Relaxed structures: P4bm Ba2TiSi2O8(100) on I41/amd TiO2(112)

2 cells of Ba2TiSi2O8(100) on 3 of TiO2(112), with [001] along [1-10]; the film is strained by +3.8% and −4.0% in the plane and +0.7% along its normal. The learned potential PET-MAD placed the film on the substrate, for up to three pairs of terminations. DFT then relaxed up to 6 Å on each side of the interface, with the rest of the substrate held and the rest of the film rigid, and the same atoms of each slab alone.

The interface (20 Ba, 176 O, 20 Si and 58 Ti atoms), relaxed in r2SCAN+rVV10:
274
Lattice="5.3533 0 0 0 16.3781 0 0 0 56" pbc="T T F"
O 5.276 2.22 7.463
O 4.09 4.95 7.464
O 5.276 7.679 7.463
O 4.09 10.409 7.464
O 5.276 13.139 7.463
O 4.09 15.868 7.464
Ti 4.228 1.005 8.45
Ti 5.136 3.733 8.449
Ti 4.228 6.464 8.45
Ti 5.136 9.193 8.449
Ti 4.228 11.924 8.45
Ti 5.136 14.652 8.449
O 0.067 0.151 9.443
O 3.947 2.88 9.444
O 0.067 5.611 9.443
O 3.947 8.339 9.444
O 0.067 11.07 9.443
O 3.947 13.799 9.444
O 2.679 0.786 9.704
O 1.334 3.515 9.706
O 2.679 6.245 9.704
O 1.334 8.975 9.706
O 2.679 11.704 9.704
O 1.334 14.434 9.706
Ti 2.595 2.453 10.732
Ti 1.419 5.182 10.729
Ti 2.595 7.912 10.732
Ti 1.419 10.641 10.729
Ti 2.595 13.371 10.732
Ti 1.419 16.101 10.729
O 1.326 1.464 11.697
O 2.688 4.193 11.699
O 1.326 6.923 11.697
O 2.688 9.653 11.699
O 1.326 12.383 11.697
O 2.688 15.112 11.699
O 3.99 2.121 12.082
O 0.023 4.851 12.081
O 3.99 7.58 12.082
O 0.023 10.311 12.081
O 3.99 13.04 12.082
O 0.023 15.77 12.081
Ti 0 1.102 13.043
Ti 4.015 3.832 13.043
Ti 0 6.561 13.043
Ti 4.015 9.291 13.043
Ti 0 12.021 13.043
Ti 4.015 14.751 13.043
O 4.015 0.102 14.016
O 0 2.831 14.016
O 4.015 5.561 14.016
O 0 8.291 14.016
O 4.015 11.021 14.016
O 0 13.75 14.016
O 1.338 0.79 14.403
O 2.677 3.52 14.403
O 1.338 6.25 14.403
O 2.677 8.979 14.403
O 1.338 11.709 14.403
O 2.677 14.439 14.403
Ti 1.338 2.519 15.376
Ti 2.677 5.249 15.376
Ti 1.338 7.979 15.376
Ti 2.677 10.709 15.376
Ti 1.338 13.438 15.376
Ti 2.677 16.168 15.376
O 2.677 1.519 16.349
O 1.338 4.249 16.349
O 2.677 6.979 16.349
O 1.338 9.708 16.349
O 2.677 12.438 16.349
O 1.338 15.168 16.349
O 0 2.208 16.736
O 4.015 4.937 16.736
O 0 7.667 16.736
O 4.015 10.397 16.736
O 0 13.126 16.736
O 4.015 15.856 16.736
Ti 4.015 1.207 17.709
Ti 0 3.937 17.709
Ti 4.015 6.667 17.709
Ti 0 9.396 17.709
Ti 4.015 12.126 17.709
Ti 0 14.856 17.709
O 0 0.207 18.682
O 4.015 2.937 18.682
O 0 5.666 18.682
O 4.015 8.396 18.682
O 0 11.126 18.682
O 4.015 13.855 18.682
O 2.677 0.895 19.069
O 1.338 3.625 19.069
O 2.677 6.355 19.069
O 1.338 9.084 19.069
O 2.677 11.814 19.069
O 1.338 14.544 19.069
Ti 2.677 2.625 20.042
Ti 1.338 5.354 20.042
Ti 2.677 8.084 20.042
Ti 1.338 10.814 20.042
Ti 2.677 13.543 20.042
Ti 1.338 16.273 20.042
O 1.371 1.61 21.038
O 2.717 4.348 20.994
O 1.283 7.089 20.98
O 2.64 9.802 21.048
O 1.282 12.539 20.985
O 2.736 15.275 20.976
O 4.081 2.279 21.387
O 0.029 5.003 21.387
O 3.963 7.76 21.422
O 5.287 10.463 21.404
O 3.967 13.18 21.403
O 0.061 15.932 21.413
Ti 4.126 3.926 22.279
Ti 5.269 6.78 22.328
Ti 5.239 12.121 22.279
Ti 4.102 14.983 22.32
Ti 0.124 1.257 22.519
Ti 3.897 9.438 22.531
O 4.042 5.68 23.349
O 4.117 0.22 23.448
O 5.318 13.879 23.355
O 0.021 2.94 23.47
O 5.234 8.395 23.503
O 4.004 11.125 23.491
O 2.74 3.589 23.573
O 1.25 6.342 23.573
O 1.293 11.813 23.563
O 2.758 14.568 23.593
O 1.451 0.874 23.708
O 2.552 9.066 23.725
Ti 2.505 5.506 24.431
Ti 1.501 13.724 24.441
Ti 1.614 2.724 24.631
Ti 2.403 10.945 24.628
Ti 2.818 16.355 24.933
Ti 1.22 8.203 24.963
O 1.567 4.303 25.644
O 2.538 6.936 25.579
O 1.462 15.138 25.61
O 2.616 1.62 25.718
O 1.386 9.843 25.713
O 2.434 12.51 25.664
O 4.095 15.882 26.316
O 0.01 7.7 26.501
Ba 1.721 5.813 27.749
Si 4.014 0.137 27.811
Si 4.543 8.286 27.779
Ba 1.838 13.902 27.807
O 2.982 8.156 27.977
O 4.675 1.625 28.055
O 5.049 9.822 28.167
O 2.517 16.376 28.312
O 4.918 15.534 28.927
O 5.158 7.362 29.115
O 4.941 4.787 29.244
Ti 4.458 11.187 29.247
Ti 4.306 2.984 29.252
O 5.064 12.987 29.272
O 2.775 11.247 29.48
O 2.657 3.101 29.613
Si 4.464 6.165 30.048
Si 4.464 14.359 30.015
O 2.876 6.234 30.17
O 2.89 14.271 30.232
Ba 1.841 8.728 30.254
Ba 1.682 0.386 30.545
O 5.092 2.347 30.836
O 5.173 10.583 30.862
O 5.23 14.549 31.444
O 5.162 6.239 31.514
Ba 1.856 4.529 31.934
Ba 1.828 12.651 31.934
Si 4.518 1.873 32.29
O 2.959 10.058 32.316
Si 4.541 10.058 32.279
O 2.941 1.85 32.384
O 5.335 0.521 32.673
O 5.335 8.71 32.673
O 5.19 2.939 33.337
O 2.957 7.031 33.334
Ti 4.669 7.032 33.335
O 5.19 11.128 33.337
O 2.957 15.221 33.334
Ti 4.669 15.221 33.335
O 5.328 5.355 34.002
O 5.328 13.544 34.002
O 2.975 3.987 34.421
Si 4.57 3.994 34.447
O 2.975 12.176 34.421
Si 4.57 12.183 34.447
Ba 1.806 1.446 34.761
Ba 1.806 9.635 34.761
O 5.239 7.688 35.108
O 5.239 15.877 35.108
O 5.24 3.59 35.863
O 5.24 11.779 35.863
Ba 1.806 5.539 36.212
Ba 1.806 13.729 36.212
Si 4.569 8.087 36.525
Si 4.569 16.276 36.525
O 2.974 8.081 36.551
O 2.974 16.27 36.551
O 5.328 1.258 36.974
O 5.328 9.447 36.974
O 2.958 2.938 37.637
Ti 4.67 2.936 37.637
O 5.189 7.029 37.633
O 2.958 11.127 37.637
Ti 4.67 11.125 37.637
O 5.189 15.218 37.633
O 5.336 4.614 38.3
O 5.336 12.803 38.3
O 2.977 5.977 38.719
Si 4.572 5.972 38.744
O 2.977 14.166 38.719
Si 4.572 14.161 38.744
Ba 1.806 0.331 39.06
Ba 1.806 8.52 39.06
O 5.239 2.282 39.409
O 5.239 10.471 39.409
O 5.24 6.379 40.159
O 5.24 14.568 40.159
Ba 1.808 4.427 40.511
Ba 1.808 12.616 40.511
Si 4.572 1.88 40.825
Si 4.572 10.069 40.825
O 2.977 1.884 40.851
O 2.977 10.073 40.851
O 5.335 0.521 41.27
O 5.335 8.71 41.27
O 5.19 2.939 41.933
O 2.957 7.031 41.931
Ti 4.669 7.032 41.931
O 5.19 11.128 41.933
O 2.957 15.221 41.931
Ti 4.669 15.221 41.931
O 5.328 5.355 42.598
O 5.328 13.544 42.598
O 2.968 4.003 42.939
O 2.968 12.192 42.939
Si 4.546 3.992 42.999
Si 4.546 12.181 42.999
Ba 1.844 1.338 43.352
Ba 1.844 9.527 43.352
O 5.044 7.884 43.737
O 5.044 16.073 43.737
O 5.179 3.454 44.416
O 5.179 11.643 44.416
Ba 1.817 5.358 44.883
Ba 1.817 13.547 44.883
O 2.785 7.905 45.207
Si 4.384 7.872 45.227
O 2.785 16.094 45.207
Si 4.384 16.061 45.227
O 2.76 2.803 45.718
O 2.76 10.992 45.718
Ti 4.423 2.811 46.011
O 4.95 6.492 45.951
Ti 4.423 11 46.011
O 4.95 14.681 45.951
O 5.003 0.977 46.095
O 5.003 9.166 46.095
O 4.904 4.16 47.181
O 4.904 12.349 47.181
O 2.765 5.776 47.274
O 2.765 13.965 47.274
Si 4.357 5.726 47.399
Si 4.357 13.915 47.399
Ba 1.611 7.907 47.785
Ba 1.611 16.096 47.785
O 5.014 6.607 48.544
O 5.014 14.796 48.544

The strained slab of P4bm Ba2TiSi2O8(100) alone (20 Ba, 80 O, 20 Si and 10 Ti atoms), relaxed in r2SCAN+rVV10:
130
Lattice="5.3533 0 0 0 16.3781 0 0 0 35.84" pbc="T T F"
O 5.017 7.455 7.015
O 5.017 15.644 7.015
Ba 1.614 6.154 7.774
Ba 1.614 14.343 7.774
Si 4.352 0.138 8.161
Si 4.352 8.328 8.161
O 2.758 0.097 8.28
O 2.758 8.286 8.28
O 4.896 1.701 8.378
O 4.896 9.89 8.378
Ti 4.44 3.058 9.545
O 5.009 4.897 9.457
Ti 4.44 11.247 9.545
O 5.009 13.086 9.457
O 4.947 7.567 9.604
O 4.947 15.756 9.604
O 2.779 3.06 9.862
O 2.779 11.249 9.862
O 2.785 6.154 10.336
Si 4.386 6.183 10.326
O 2.785 14.343 10.336
Si 4.386 14.372 10.326
Ba 1.821 0.511 10.676
Ba 1.821 8.7 10.676
O 5.19 2.413 11.14
O 5.19 10.602 11.14
O 5.046 6.17 11.814
O 5.046 14.359 11.814
Ba 1.851 4.525 12.207
Ba 1.851 12.714 12.207
O 2.975 1.863 12.615
Si 4.556 1.875 12.557
O 2.975 10.053 12.615
Si 4.556 10.065 12.557
O 5.341 0.513 12.96
O 5.341 8.702 12.96
O 5.197 2.931 13.623
O 2.963 7.024 13.62
Ti 4.675 7.024 13.621
O 5.197 11.12 13.623
O 2.963 15.213 13.62
Ti 4.675 15.213 13.621
O 5.334 5.348 14.288
O 5.334 13.537 14.288
O 2.981 3.979 14.707
Si 4.576 3.986 14.733
O 2.981 12.168 14.707
Si 4.576 12.175 14.733
Ba 1.812 1.439 15.046
Ba 1.812 9.628 15.046
O 5.245 7.681 15.394
O 5.245 15.87 15.394
O 5.247 3.582 16.149
O 5.247 11.771 16.149
Ba 1.812 5.532 16.499
Ba 1.812 13.721 16.499
O 2.98 8.073 16.837
Si 4.575 8.079 16.811
O 2.98 16.262 16.837
Si 4.575 16.268 16.811
O 5.334 1.25 17.26
O 5.334 9.439 17.26
O 2.964 2.93 17.923
Ti 4.676 2.929 17.923
O 5.195 7.021 17.919
O 2.964 11.119 17.923
Ti 4.676 11.117 17.923
O 5.195 15.21 17.919
O 5.343 4.606 18.587
O 5.343 12.795 18.587
O 2.983 5.969 19.005
Si 4.578 5.965 19.03
O 2.983 14.158 19.005
Si 4.578 14.154 19.03
Ba 1.812 0.324 19.346
Ba 1.812 8.513 19.346
O 5.245 2.274 19.695
O 5.245 10.463 19.695
O 5.246 6.371 20.445
O 5.246 14.56 20.445
Ba 1.814 4.419 20.797
Ba 1.814 12.608 20.797
O 2.983 1.876 21.137
Si 4.578 1.872 21.111
O 2.983 10.065 21.137
Si 4.578 10.061 21.111
O 5.341 0.513 21.556
O 5.341 8.702 21.556
O 5.197 2.931 22.219
O 2.963 7.024 22.216
Ti 4.675 7.024 22.217
O 5.197 11.12 22.219
O 2.963 15.213 22.216
Ti 4.675 15.213 22.217
O 5.334 5.348 22.884
O 5.334 13.537 22.884
O 2.974 3.995 23.225
O 2.974 12.184 23.225
Si 4.553 3.984 23.285
Si 4.553 12.173 23.285
Ba 1.85 1.33 23.639
Ba 1.85 9.519 23.639
O 5.05 7.877 24.023
O 5.05 16.066 24.023
O 5.185 3.446 24.702
O 5.185 11.635 24.702
Ba 1.823 5.35 25.169
Ba 1.823 13.539 25.169
O 2.791 7.898 25.493
Si 4.39 7.865 25.513
O 2.791 16.087 25.493
Si 4.39 16.054 25.513
O 2.766 2.796 26.004
O 2.766 10.985 26.004
O 4.956 6.484 26.238
O 4.956 14.673 26.238
Ti 4.429 2.803 26.297
Ti 4.429 10.992 26.297
O 5.009 0.969 26.381
O 5.009 9.158 26.381
O 4.911 4.153 27.467
O 4.911 12.342 27.467
O 2.771 5.768 27.56
O 2.771 13.957 27.56
Si 4.363 5.718 27.685
Si 4.363 13.907 27.685
Ba 1.617 7.899 28.071
Ba 1.617 16.088 28.071
O 5.02 6.599 28.83
O 5.02 14.788 28.83
